Relaxed surfaces of Ta2RuV3 (P63/mmc)

Miller indices refer to the conventional cell with roughly a = 5.0 Å, c = 8.2 Å. A slab's termination, or an adsorbate's site, needn't be the most stable one. Unless it was free, the lattice is the bulk crystal's, which may come from another functional.

A (30-31) slab (16 Ru, 32 Ta and 48 V atoms), relaxed in r2SCAN+rVV10 with the first 36 atoms held:
96
Lattice="5.0126 0 0 2.5063 25.0353 0 0 0 26.2175" pbc="T T F"
Ru 5.013 20.235 11.013
Ta 5.013 4.017 11.096
V 2.506 5.574 11.337
V 1.225 1.399 11.353
V 3.788 1.399 11.353
Ta 5.013 7.12 11.642
Ru 5.013 24.283 11.725
Ta 2.506 16.41 11.808
V 5.013 17.955 12.114
V 3.731 22.131 12.098
V 6.294 22.131 12.098
Ru 2.506 3.294 12.438
Ta 2.506 19.512 12.355
Ta 5.013 12.112 12.521
V 1.225 9.493 12.778
V 3.788 9.493 12.778
V 2.506 13.669 12.762
Ta 5.013 15.214 13.067
Ru 2.506 7.341 13.15
Ta 2.506 24.504 13.233
V 2.506 1.014 13.539
V 1.225 5.19 13.523
V 3.788 5.19 13.523
Ta 5.013 2.571 13.78
Ru 2.506 11.389 13.863
Ta 5.013 20.206 13.946
V 3.788 17.588 14.203
V 6.238 17.588 14.203
V 2.506 21.763 14.187
Ta 5.013 23.309 14.492
Ru 2.506 15.436 14.575
Ta 5.013 7.563 14.659
V 3.788 13.284 14.948
V 6.238 13.284 14.948
V 2.506 9.109 14.964
Ta 5.013 10.666 15.205
Ta 5.013 17.3 7.764
Ru 2.506 25.001 7.771
V 2.506 18.755 7.907
V 3.76 22.758 7.895
V 6.265 22.758 7.895
Ta 5.013 20.202 8.257
Ru 5.013 3.931 8.409
V 5.013 14.518 8.401
V 1.578 10.304 8.461
V 3.435 10.304 8.461
Ta 2.506 12.986 8.461
Ta 2.506 15.989 8.861
Ta 2.506 0.213 9.016
Ru 5.013 8.123 9.096
V 5.013 1.783 9.161
V 1.254 5.934 9.299
V 3.758 5.934 9.299
Ru 5.013 12.214 9.407
Ta 2.506 3.312 9.556
Ta 2.506 20.957 9.67
V 5.013 22.542 9.872
V 3.72 18.335 9.958
V 6.305 18.335 9.958
Ta 2.506 24.047 10.214
Ta 2.506 8.35 10.337
Ru 5.013 16.153 10.32
V 5.013 9.945 10.614
V 3.726 14.023 10.685
V 6.299 14.023 10.685
Ta 2.506 11.401 10.959
Ru 2.506 19.484 15.246
Ta 2.506 3.285 15.342
V 1.286 0.663 15.614
V 3.726 0.663 15.614
V 5.013 4.746 15.687
Ta 2.506 6.341 15.969
Ru 2.506 23.564 15.978
Ta 5.013 15.647 16.094
V 3.8 21.381 16.331
V 6.225 21.381 16.331
V 2.506 17.197 16.418
Ta 5.013 18.763 16.633
Ta 2.506 11.383 16.737
Ru 5.013 2.475 16.893
V 1.26 8.768 17.004
V 3.753 8.768 17.004
V 5.013 12.956 17.098
Ru 5.013 6.579 17.201
Ta 2.506 14.468 17.176
Ta 5.013 23.731 17.436
Ta 2.506 1.703 17.838
V 1.574 4.383 17.839
V 3.439 4.383 17.839
V 5.013 0.17 17.893
Ru 5.013 10.813 17.872
Ta 2.506 19.525 18.02
V 3.729 16.846 18.29
V 6.296 16.846 18.29
V 5.013 20.987 18.396
Ta 2.506 22.417 18.528

A (31-41) slab (18 Ru, 36 Ta and 54 V atoms), relaxed in r2SCAN+rVV10 with the first 39 atoms held:
108
Lattice="9.6267 0 0 0.4916 15.5944 0 0 0 25.4228" pbc="T T F"
Ta 7.426 2.739 10.825
V 4.189 11.351 11.045
Ta 5.714 13.82 11.024
Ru 3.102 9.067 11.153
Ta 0.489 4.314 11.282
V 2.015 6.783 11.261
Ta 8.404 15.396 11.48
V 2.913 13.36 11.627
V 7.466 5.573 11.68
Ru 6.61 11.122 11.748
V 5.262 1.078 11.817
V 0.68 8.884 11.87
Ta 4.816 6.849 12.017
Ta 2.613 2.336 12.215
V 1.579 15.462 12.236
Ru 0.492 13.178 12.344
Ta 7.506 8.425 12.473
V 9.031 10.893 12.452
Ta 5.302 3.912 12.672
V 9.438 1.876 12.818
V 4.856 9.683 12.872
Ru 4 15.233 12.94
V 2.652 5.188 13.008
V 7.697 12.995 13.061
Ta 2.206 10.959 13.208
V 8.104 3.978 13.427
Ta 9.629 6.446 13.406
Ru 7.017 1.693 13.535
V 6.421 15.004 13.644
Ta 4.896 12.535 13.664
Ta 2.692 8.022 13.863
V 6.828 5.987 14.009
Ru 0.898 3.749 14.131
V 2.246 13.793 14.063
V 9.669 9.298 14.199
V 4.595 1.511 14.253
Ta 9.223 15.07 14.399
V 5.494 8.088 14.618
Ta 7.019 10.557 14.598
V 2.878 14.876 7.52
Ta 3.949 1.567 7.763
V 1.182 0.74 7.901
V 0.698 9.909 7.882
Ru 1.734 12.439 7.857
Ta 6.513 2.904 8.09
Ta 8.896 7.383 8.07
V 4.062 4.311 8.239
V 6.273 9.053 8.205
V 9.03 11.955 8.287
Ru 5.346 14.325 8.291
V 9.39 3.123 8.638
Ta 3.593 10.195 8.631
Ru 8.303 0.945 8.787
Ta 1.364 5.59 8.833
V 7.793 14.231 8.84
Ta 6.208 11.708 9.019
Ru 2.18 2.892 9.232
V 8.095 5.01 9.167
Ta 4.004 7.213 9.203
V 3.596 12.974 9.222
V 1.392 8.51 9.278
V 5.908 0.598 9.488
Ta 0.94 14.226 9.585
V 6.751 7.211 9.806
Ru 5.701 4.947 9.908
Ta 8.367 9.707 9.858
Ta 3.069 0.181 10.135
V 4.62 2.63 10.135
Ta 1.397 11.279 10.297
V 5.557 9.259 10.391
V 0.463 1.483 10.451
Ru 9.205 6.996 10.59
V 8.38 12.575 10.562
V 3.285 4.777 10.652
Ru 4.429 5.807 14.691
V 3.317 3.51 14.786
Ta 1.796 1.037 14.853
Ta 9.683 12.114 14.988
V 4.185 10.109 15.172
V 8.73 2.308 15.302
V 1.952 5.657 15.432
V 7.079 13.385 15.39
Ru 7.877 7.811 15.46
Ta 6.113 3.6 15.57
V 2.906 12.299 15.84
Ta 4.48 14.696 15.774
Ta 8.827 5.153 15.969
Ru 1.786 9.908 16.028
V 0.671 7.658 16.064
Ta 6.622 0.595 16.173
V 1.548 14.298 16.367
V 6.142 6.342 16.548
Ru 5.319 11.969 16.546
V 4.054 1.884 16.603
Ta 3.535 7.676 16.637
V 8.858 9.844 16.713
Ta 1.343 3.182 16.813
V 9.375 0.699 17.034
Ta 6.029 9.231 17.024
Ru 8.83 14.05 17.088
Ta 3.88 4.722 17.187
V 7.822 11.522 17.191
V 8.014 2.876 17.381
Ru 2.207 0.709 17.458
V 3.555 10.516 17.558
Ta 0.849 11.929 17.64
V 6.404 13.808 17.64
V 1.475 5.795 17.676
